Relaxed surfaces of RuMg8Tl3F27N6H24 (P1)

Miller indices refer to the conventional cell with roughly a = 9.2 Å, b = 9.2 Å, c = 9.2 Å, alpha = 66.4°, beta = 66.4°, gamma = 66.4°. A slab's termination, or an adsorbate's site, needn't be the most stable one. Unless it was free, the lattice is the bulk crystal's, which may come from another functional.

A (100) slab (54 F, 48 H, 16 Mg, 12 N, 2 Ru and 6 Tl atoms), relaxed in r2SCAN with the first 76 atoms held:
138
Lattice="9.1017 0 0 -3.6281 8.3484 0 0 0 31.652" pbc="T T F"
Tl 2.689 4.196 11.604
F 9.072 0.008 11.658
H -1.237 7.794 11.933
H 3.478 0.721 12.01
F 7.254 2.139 12.02
F 0.934 6.419 12.124
Mg 5.419 6.37 12.067
H -0.746 4.383 12.384
N 2.747 0.211 12.511
F 5.476 4.372 12.458
H 1.992 0.863 12.731
F 0.927 2.349 12.926
Mg 5.472 2.395 12.943
F 3.616 6.575 12.94
F 5.509 0.438 13.441
H 8.66 0.39 13.392
N -0.914 4.607 13.369
H -1.443 5.48 13.442
H -0.506 8.162 13.376
H -1.46 3.862 13.811
H -0.011 4.705 13.837
F -2.716 6.724 13.824
F 3.653 2.568 13.864
Mg 1.813 6.808 13.861
H 7.171 0.577 14.097
N 8.18 0.607 14.268
F 1.764 4.785 14.286
H -0.649 1.536 14.591
Mg 1.793 2.747 14.689
F 6.417 2.862 14.689
F -0.007 7.038 14.72
H 4.813 8.277 14.988
F 1.785 0.807 15.15
H 4.166 1.453 15.204
Tl 4.552 4.97 15.202
F -0.019 2.983 15.547
Mg -1.837 7.214 15.584
F 2.697 7.233 15.631
H 5.25 0.358 15.86
N 4.524 1.046 16.072
F -1.808 5.228 16.105
F 5.427 7.397 16.448
F 2.648 3.149 16.461
Mg 7.336 3.219 16.482
H 3.766 0.574 16.567
H 4.906 1.797 16.651
F 7.337 1.242 16.932
Tl 0.93 5.399 16.966
H 0.004 1.338 17.345
F 5.522 3.354 17.337
H 1.461 2.16 17.4
F -0.938 7.633 17.381
Mg 3.632 7.645 17.398
H 1.414 0.55 17.777
N 0.896 1.428 17.835
F 3.697 5.687 17.844
H -2.244 5.601 17.851
F -0.901 3.61 18.268
Ru 3.635 3.614 18.287
F 1.804 7.794 18.266
H 5.356 5.764 18.541
N 6.362 5.786 18.726
F 3.557 1.56 18.776
H 0.709 1.658 18.814
H -2.47 6.7 19.102
F 1.765 3.874 19.218
Mg -0.004 7.938 19.176
F 4.522 7.963 19.191
H 6.599 5.074 19.418
Tl 6.319 1.827 19.598
F -0.028 5.987 19.652
H 2.393 5.425 19.927
H 3.48 6.7 20.004
F -1.846 8.118 20.014
Mg -0.053 4.001 20.061
F 4.563 4.05 20.118
H 0.551 3.139 6.965
F 5.312 5.108 7.71
N 0.459 3.403 7.938
H -0.07 4.321 8.033
F 3.734 7.255 8.164
H 1.383 3.541 8.352
F -0.824 5.596 8.403
Tl -2.836 7.403 8.379
H -0.052 2.657 8.486
F 3.47 3.329 8.74
Mg 3.699 5.416 8.665
H 6.043 4.175 8.799
F 1.871 5.527 9.274
F 8.206 1.736 9.43
H 7.033 2.927 9.518
H 3.266 7.917 9.616
F 0.114 8.14 9.587
Mg 3.436 1.663 9.664
N 6.489 3.797 9.666
H -1.957 4.508 9.995
Ru 0.047 6.025 10.219
F 1.692 1.766 10.279
H 5.803 3.664 10.406
F 4.581 5.833 10.351
H 1.776 8.056 10.358
N 2.783 8.127 10.517
F -0.019 3.994 10.809
H 6.662 0.704 10.871
F -1.858 6.345 11.118
Mg -0.058 1.946 11.194
F 4.568 1.987 11.163
H 3.044 7.447 11.233
F 0.014 2.028 20.442
H 2.856 1.94 20.476
N 2.758 6.183 20.507
H 1.98 6.806 20.726
F 7.24 4.13 20.907
Mg 0.025 0.005 20.953
F 0.863 8.278 20.961
H 3.21 5.784 21.334
N 2.678 2.228 21.443
H 2.189 3.123 21.419
F 5.482 6.396 21.388
H -0.949 6.505 21.726
F 7.365 0.249 21.839
F 0.902 4.471 21.824
H 2.059 1.526 21.913
H 3.578 2.341 21.919
Mg 5.477 4.483 21.887
Mg 5.617 0.418 22.406
F 5.28 2.279 22.468
F 1.004 0.53 22.574
F 3.628 4.739 22.731
N -1.158 6.701 22.706
H -1.753 7.564 22.738
H -1.694 5.887 23.104
H -0.284 6.851 23.202
Mg 1.893 5.181 23.323
F 1.694 7.105 23.333
F 6.546 4.636 23.479
Tl -0.8 2.819 23.639
F 0.885 4.396 24.619

A (100) slab (54 F, 48 H, 16 Mg, 12 N, 2 Ru and 6 Tl atoms), relaxed in r2SCAN with the first 63 atoms held:
138
Lattice="9.1017 0 0 -3.6281 8.3484 0 0 0 30.2465" pbc="T T F"
H 2.97 7.443 11.478
F 9.072 0.008 11.713
Tl 2.689 4.196 11.658
H -1.237 7.794 11.987
H 3.478 0.721 12.064
F 7.254 2.139 12.074
Mg 5.419 6.37 12.121
F 0.934 6.419 12.178
H -0.746 4.383 12.438
F 5.476 4.372 12.513
N 2.747 0.211 12.565
H 1.992 0.863 12.785
F 0.927 2.349 12.981
Mg 5.472 2.395 12.998
F 3.616 6.575 12.994
H 8.66 0.39 13.446
N -0.914 4.607 13.423
H -0.506 8.162 13.43
F 5.509 0.438 13.495
H -1.443 5.48 13.496
F 3.653 2.568 13.919
H -1.46 3.862 13.865
H -0.011 4.705 13.891
F -2.716 6.724 13.878
Mg 1.813 6.808 13.915
H 7.171 0.577 14.151
N 8.18 0.607 14.322
F 1.764 4.785 14.34
H -0.649 1.536 14.645
Mg 1.793 2.747 14.744
F 6.417 2.862 14.743
F -0.007 7.038 14.775
H 4.813 8.277 15.042
F 1.785 0.807 15.204
H 4.166 1.453 15.258
Tl 4.552 4.97 15.256
F -0.019 2.983 15.601
Mg -1.837 7.214 15.639
F 2.697 7.233 15.685
H 5.25 0.358 15.914
N 4.524 1.046 16.126
F -1.808 5.228 16.16
F 2.648 3.149 16.515
Mg 7.336 3.219 16.536
F 5.427 7.397 16.502
H 3.766 0.574 16.622
H 4.906 1.797 16.705
F 7.337 1.242 16.986
Tl 0.93 5.399 17.021
H 0.004 1.338 17.4
F 5.522 3.354 17.392
F -0.938 7.633 17.436
H 1.461 2.16 17.454
Mg 3.632 7.645 17.452
H 1.414 0.55 17.832
N 0.896 1.428 17.89
H -2.244 5.601 17.905
F 3.697 5.687 17.898
F -0.901 3.61 18.322
Ru 3.635 3.614 18.341
F 1.804 7.794 18.32
H 5.356 5.764 18.596
N 6.362 5.786 18.78
F 8.12 1.816 6.628
Tl 0.578 7.532 7.197
H 0.163 2.651 7.273
H 1.771 3.202 7.37
F 2.786 1.104 7.748
F 5.27 5.494 7.71
N 0.868 3.201 7.836
Mg 7.166 1.043 7.968
H 0.516 4.148 8.017
F 3.477 7.509 8.139
F 5.404 1.426 8.49
F -0.786 5.528 8.451
H 1.023 2.735 8.737
Mg 3.712 5.572 8.72
Tl -2.651 7.508 8.72
F 3.635 3.621 8.977
H 5.578 3.685 9.152
H 7.026 4.53 9.159
F 1.841 5.706 9.223
Mg 3.599 1.686 9.417
F 8.136 1.592 9.509
N 6.435 3.865 9.681
H 6.962 3.004 9.837
F 0.121 8.02 9.824
H 3.163 7.938 9.928
F 1.762 1.84 10.268
Ru 0.041 5.957 10.309
F 4.54 6.022 10.403
H 6.191 4.249 10.596
H 1.69 8.142 10.656
F -0.076 3.903 10.802
N 2.702 8.159 10.807
H 6.636 0.722 11.168
Mg -0.001 1.942 11.241
F 4.502 1.977 11.23
F -1.861 6.244 11.231
F 3.655 1.574 18.862
H 0.718 1.66 18.875
H -2.468 6.707 19.147
Mg -0.011 7.959 19.225
F 1.797 3.863 19.334
F 4.486 7.994 19.267
Tl 6.492 1.915 19.407
H 6.617 5.091 19.483
F -0.005 6.021 19.652
F -1.816 8.128 19.99
Mg -0.05 4.048 20.148
F 4.548 3.969 20.158
H 2.535 5.291 20.176
H 3.417 6.709 20.314
F -0.012 2.031 20.45
N 2.757 6.085 20.786
F 7.19 4.18 20.912
H 1.884 6.579 20.949
Mg 0.141 0.071 21.057
H 2.787 2.542 21.137
F 0.876 8.342 21.163
F 5.722 6.405 21.438
H 3.162 5.711 21.683
Mg 5.437 4.495 21.768
F 0.632 4.547 21.886
F 7.464 0.154 21.965
Mg 5.848 0.972 22.018
H -1.82 6.495 22.048
N 2.444 2.628 22.093
H 1.704 3.36 22.088
H -0.435 7.373 22.077
H 2.007 1.703 22.396
H -0.313 5.712 22.382
N -0.898 6.576 22.519
F 1.213 0.448 22.607
F 5.53 2.676 22.584
H 3.196 3 22.675
F 3.923 4.851 22.813
H -1.076 6.809 23.489

A (101) slab (54 F, 48 H, 16 Mg, 12 N, 2 Ru and 6 Tl atoms), relaxed in r2SCAN with the first 68 atoms held:
138
Lattice="9.1027 0 0 0.0084 9.9732 0 0 0 29.4232" pbc="T T F"
H 8.577 0.924 11.534
F 5.425 9.216 11.451
N 8.188 0.01 11.774
Ru 3.626 4.986 11.796
F 8.165 4.995 11.773
H 4.794 2.516 11.983
F 1.862 0.84 12.144
H 4.987 0.857 12.145
F 1.749 5.869 12.24
H 8.921 9.387 12.18
H 1.47 3.422 12.443
H 7.443 0.123 12.465
H 3.51 1.548 12.454
N 4.522 1.688 12.52
F 4.617 6.72 12.533
Mg 9.03 6.658 12.551
F 7.326 2.514 12.888
F 7.277 7.537 12.95
H 0.011 2.901 13.079
F 0.871 8.344 13.223
N 0.91 3.335 13.294
Mg 5.463 8.368 13.312
H 4.792 1.831 13.495
F 3.596 4.132 13.713
H 0.734 4.26 13.695
F 3.604 9.126 13.698
H 2.34 6.238 13.901
Mg 1.763 0.027 13.999
F 6.368 0.046 13.961
H 1.424 2.753 13.96
Tl 6.335 4.981 13.982
F 9.082 0.835 14.355
F 9.093 5.785 14.379
H 3.088 7.577 14.54
H 7.894 8.198 14.528
Mg 7.307 1.671 14.705
F 2.654 1.682 14.772
N 2.721 6.647 14.757
F 5.425 2.464 15.094
H 3.469 6.053 15.118
F 5.449 7.504 15.141
Mg 3.59 3.314 15.522
F 8.212 3.309 15.522
H 1.99 6.712 15.473
N 8.167 8.316 15.506
H 0.076 8.437 15.571
H 7.721 9.15 15.895
F 1.745 9.153 15.869
F 1.802 4.159 15.953
H 7.882 7.483 16.027
F 4.522 4.985 16.222
Tl 4.53 0.004 16.28
H 0.336 2.251 16.345
Mg 9.096 5.004 16.254
F 7.279 0.815 16.522
H 0.983 0.729 16.584
F 7.284 5.866 16.598
F 0.939 6.66 16.93
N 0.853 1.654 16.996
Mg 5.429 6.625 16.961
H 1.772 2.059 17.184
F 3.552 2.481 17.366
F 3.618 7.439 17.369
H 2.338 4.578 17.612
Mg 1.837 8.299 17.726
Tl 6.368 3.303 17.751
F 6.27 8.267 17.753
H 0.316 1.58 17.863
H 8.231 1.896 6.979
H 4.266 3.458 7.747
N 8.47 2.046 7.951
H 0.426 2.231 8.078
F 8.009 6.97 8.155
H 7.933 2.852 8.365
H 8.256 1.212 8.5
F 1.806 2.478 8.488
F 1.57 7.601 8.523
N 4.545 3.535 8.718
H 5.576 3.629 8.838
Mg 8.997 8.35 8.993
H 4.104 4.39 9.14
F 7.123 9.368 9.101
H 4.189 2.712 9.213
F 7.211 4.002 9.182
Tl 0.87 5.218 9.188
H 6.906 6.706 9.237
F 0.72 0.06 9.531
F 3.766 0.859 9.708
Mg 5.541 0.205 9.834
F 3.696 5.75 9.841
H 5.374 6.237 9.942
N 6.33 6.579 10.115
Mg 1.784 1.623 10.246
F 6.409 1.76 10.297
H 6.271 7.449 10.639
F 9.093 2.44 10.712
H 6.817 5.91 10.716
F 8.996 7.497 10.751
Tl 2.686 8.13 10.865
H 7.834 9.556 10.93
F 2.676 3.256 11.03
Mg 7.348 3.33 11.046
F 5.488 4.076 11.379
F 9.018 4.356 18.148
H 3.131 5.896 18.225
F 0.033 9.055 18.202
F 2.657 9.957 18.436
Ru 7.232 0.039 18.523
N 2.683 5.005 18.47
H 8.516 6.002 18.816
F 5.336 0.916 18.858
H 3.314 4.343 18.935
F 5.495 5.871 18.852
H 8.592 7.691 18.952
H 1.868 5.168 19.055
H 7.147 6.899 19.111
Mg 3.473 1.618 19.268
F 8.192 1.814 19.314
N 8.147 6.823 19.306
H 4.541 8.414 19.458
F 1.683 2.563 19.606
F 1.914 7.419 19.562
F 4.385 3.323 19.885
Mg 9.074 3.463 19.873
H 8.309 6.727 20.301
Mg 5.422 4.777 20.408
N 4.758 8.606 20.435
F 7.287 9.178 20.401
F 7.268 4.279 20.524
H 5.783 8.85 20.498
F 0.926 4.985 20.747
H 4.18 9.439 20.744
F 3.352 0.738 20.981
H 4.549 7.779 20.986
Tl 0.955 9.844 21.114
F 4.004 5.81 21.23
Mg 2.153 6.392 21.16
F 1.686 7.679 22.35

A (001) slab (54 F, 48 H, 16 Mg, 12 N, 2 Ru and 6 Tl atoms), relaxed in r2SCAN with the first 61 atoms held:
138
Lattice="9.0934 0 0 3.623 8.3506 0 0 0 30.0662" pbc="T T F"
H 7.085 2.15 11.511
Tl 0.937 0.586 11.708
F 7.272 4.831 11.696
F 4.576 3.987 12.034
Mg 9.064 4.032 12.105
H 7.913 6.501 12.12
F 10.878 8.096 12.153
H 7.74 8.167 12.158
F 1.765 3.223 12.503
H 2.975 5.758 12.471
H 9.204 7.481 12.528
N 8.191 7.361 12.597
Ru 3.642 2.372 13.027
F 8.167 2.371 12.973
F 5.427 6.546 13.019
F 5.509 1.53 13.486
H 10.801 5.603 13.549
N 2.719 5.727 13.46
H 7.909 7.291 13.578
Mg 7.285 0.753 13.91
H 3.185 4.94 13.918
F 9.128 4.992 13.907
H 3.002 6.607 13.896
F 2.738 0.719 13.999
Tl 6.332 4.158 14.328
F 3.613 8.282 14.344
Mg 5.432 7.487 14.818
F 10.051 7.526 14.846
F 3.629 3.458 14.857
Tl 10.037 2.587 15.232
F 7.281 6.753 15.209
H 3.993 0.819 15.288
F 7.256 1.781 15.669
Mg 9.089 5.971 15.703
F 4.547 5.96 15.761
H 5.439 1.421 15.866
N 4.551 0.992 16.127
F 10.88 5.139 16.213
H 11.255 7.587 16.172
H 4.751 0.108 16.606
F 1.756 0.188 16.572
Mg 3.636 4.378 16.645
F 8.149 4.404 16.6
H 4.027 1.619 16.742
H 3.621 8.154 16.786
F 5.449 3.576 17.043
N 11.8 7.76 17.022
H 5.591 6.179 17.234
Mg 7.262 2.767 17.425
F 9.056 7.017 17.435
F 2.765 2.729 17.482
H 11.951 6.883 17.524
H 7.655 0.061 17.61
H 7.081 5.519 17.556
F 9.1 2.036 17.907
H 10.335 4.906 17.922
N 6.355 6.146 17.913
H 6.739 7.082 18.049
F 6.395 1.169 18.322
Mg 1.777 1.159 18.364
F 3.572 5.401 18.356
F 5.072 4.493 6.66
H 4.757 5.869 7.26
H 3.965 7.378 7.267
Tl 9.788 8.236 7.319
F 9.799 3.318 7.742
N 4.676 6.82 7.723
H 5.599 7.288 7.679
F 7.296 7.659 7.778
Mg 5.544 3.385 8.026
H 8.546 4.487 8.129
F 7.237 2.546 8.16
H 7.753 6.036 8.264
F 4.458 1.933 8.569
F 10.802 6.347 8.609
N 8.325 5.308 8.717
H 4.407 6.723 8.704
Mg 9.097 1.954 8.822
H 1.892 3.779 8.851
H 9.254 5.718 8.914
F 1.735 1.067 9.033
Mg 3.538 0.324 9.446
F 8.165 0.354 9.408
H 3.293 3.083 9.449
F 5.503 4.571 9.496
N 2.589 3.8 9.629
H 7.887 5.023 9.592
H 3.019 4.722 9.725
H 6.711 2.434 9.944
F 9.086 8.042 9.878
F 9.001 2.993 10.433
F 6.332 7.129 10.351
Mg 10.89 7.158 10.381
H 2.132 3.585 10.517
H 5.911 1.224 10.736
F 3.617 6.299 10.716
N 6.317 2.158 10.84
F 3.623 1.319 11.194
H 5.608 2.826 11.161
Mg 5.466 5.605 11.226
F 9.976 5.578 11.211
H 9.567 3.637 18.667
F 3.627 0.386 18.765
N 9.931 4.583 18.805
H 6.015 5.827 18.829
H 9.18 5.21 19.107
F 7.249 3.643 19.223
Mg 9.073 7.971 19.206
F 4.45 7.99 19.265
Tl 4.559 3.137 19.489
H 10.649 4.586 19.535
F 10.81 7.146 19.717
F 8.172 6.428 20.02
F 1.862 2.137 20.067
Mg 3.542 6.389 20.145
H 8.903 0.82 20.18
H 7.993 2.219 20.369
F 5.367 5.554 20.454
N 8.29 1.347 20.813
F 2.682 4.689 20.909
H 7.48 0.758 20.982
Ru 7.302 4.828 21.048
F 5.455 0.555 21.106
H 6.123 8.215 21.161
F 9.25 4.193 21.528
H 8.82 1.535 21.703
Mg 1.775 3.121 21.716
F 3.4 7.196 21.864
Mg 5.155 2.083 22.123
H 4.875 7.587 22.074
N 5.853 7.977 22.114
F 6.569 3.203 22.21
Tl 9.947 6.504 22.489
H 6.508 7.25 22.482
F 3.452 2.527 22.562
H 2.141 0.489 22.66
F 7.419 5.969 22.742
F 0.863 1.868 22.775

A (110) slab (54 F, 48 H, 16 Mg, 12 N, 2 Ru and 6 Tl atoms), relaxed in r2SCAN with the first 47 atoms held:
138
Lattice="9.1017 0 0 0.0012 9.9829 0 0 0 27.8173" pbc="T T F"
F 7.25 4.17 11.616
F 7.185 9.137 11.747
H 4.337 9.226 11.691
F 0.852 5.016 12.005
Mg 5.419 4.968 11.993
H 5.042 7.732 11.958
Tl 0.845 9.955 12.025
H 5.814 2.213 12.098
H 6.51 0.709 12.343
F 3.63 0.762 12.396
F 3.581 5.769 12.364
Mg 1.787 6.678 12.733
F 6.319 6.658 12.733
N 6.342 1.632 12.753
H 7.245 2.065 12.956
F 9.06 7.462 13.135
F 9.02 2.473 13.16
H 5.796 1.54 13.614
Tl 2.707 3.317 13.561
F 2.677 8.304 13.553
Mg 7.253 8.278 13.564
F 5.449 4.195 13.895
F 5.41 9.056 13.922
Tl 8.186 4.987 14.274
Mg 3.628 9.949 14.27
F 8.185 9.908 14.297
H 4.786 7.476 14.511
H 5.012 5.816 14.642
F 1.851 5.863 14.569
F 1.807 0.807 14.683
F 4.572 1.644 14.942
H 3.511 6.467 14.925
Mg 9.049 1.575 15.034
N 4.516 6.628 15.018
H 1.634 8.199 15.052
F 7.237 2.403 15.358
F 7.228 7.49 15.412
H 0.148 8.861 15.369
Mg 5.491 3.294 15.729
F 0.803 3.235 15.773
N 0.903 8.295 15.76
H 6.607 0.771 15.944
H 4.754 6.755 16.002
H 0.547 7.374 16.026
F 3.677 4.06 16.134
H 6.816 9.107 16.144
F 3.665 9.176 16.135
F 2.033 9.379 7.37
F 4.637 5.188 7.524
Tl 4.485 0.144 7.581
H 1.18 2.328 7.576
F 7.125 6.051 7.743
H 1.326 0.652 7.76
F 7.319 0.984 7.927
H 8.894 1.399 7.963
H 5.786 4.045 8.02
N 0.82 1.532 8.087
H 6.663 2.518 8.246
Mg 8.804 5.643 8.235
F 1.127 6.737 8.204
Mg 5.364 6.64 8.435
N 6.07 3.265 8.651
F 3.688 7.563 8.692
F 3.529 2.395 8.803
H 5.167 2.827 8.897
H 2.946 5.645 8.956
F 6.247 8.307 8.985
Mg 1.903 8.378 9.022
H 1.021 1.688 9.076
H 3.215 4.011 9.256
F 9.084 4.234 9.392
F 0.008 8.996 9.394
H 6.497 3.612 9.509
N 2.794 4.884 9.621
Ru 7.252 0.03 9.769
H 1.799 4.72 9.76
H 8.511 7.518 9.944
F 2.713 9.965 9.909
F 5.358 0.884 10.126
F 5.565 5.802 10.187
H 7.27 6.318 10.296
H 5.099 8.433 10.445
F 8.193 1.754 10.516
H 3.189 5.133 10.531
Mg 3.544 1.645 10.607
N 8.134 6.796 10.594
F 1.73 2.509 10.915
F 1.848 7.443 10.877
H 8.838 6.14 10.954
H 3.64 7.868 11.047
F 4.531 3.292 11.322
Mg 9.038 3.325 11.312
N 4.531 8.309 11.287
H 7.836 7.358 11.394
H 2.501 1.15 16.272
H 5.32 9.77 16.395
Ru 1.801 4.953 16.491
F 6.346 4.951 16.536
N 6.327 9.934 16.486
H 1.281 8.734 16.606
F 9.016 0.834 16.836
F 9.043 5.881 16.885
H 3.125 2.532 16.957
N 2.667 1.637 17.158
F 2.725 6.675 17.244
Mg 7.23 6.648 17.255
H 6.563 0.095 17.469
F 5.48 2.448 17.523
H 1.753 1.811 17.564
H 8.791 3.565 17.559
F 5.426 7.49 17.636
H 3.233 1.058 17.783
H 7.209 3.092 17.82
Mg 3.545 8.32 17.984
F 8.149 8.267 18.124
N 8.062 3.444 18.263
F 1.705 9.149 18.287
F 1.772 3.972 18.363
Mg 9.009 9.965 18.533
H 7.825 4.348 18.709
F 4.531 9.935 18.698
H 1.237 6.095 18.782
H 8.346 2.766 18.97
F 7.172 0.598 19.115
Tl 4.738 4.871 19.086
F 7.189 5.912 19.07
Mg 5.422 1.6 19.281
F 0.698 1.493 19.508
F 3.622 2.194 19.835
N 1.141 6.405 19.752
H 0.246 6.881 19.818
F 3.635 7.544 19.767
H 1.951 7.022 19.936
Mg 1.899 2.894 19.955
F 6.182 3.066 20.143
Tl 6.061 8.069 20.19
H 1.183 5.555 20.381
F 1.421 4.203 21.133
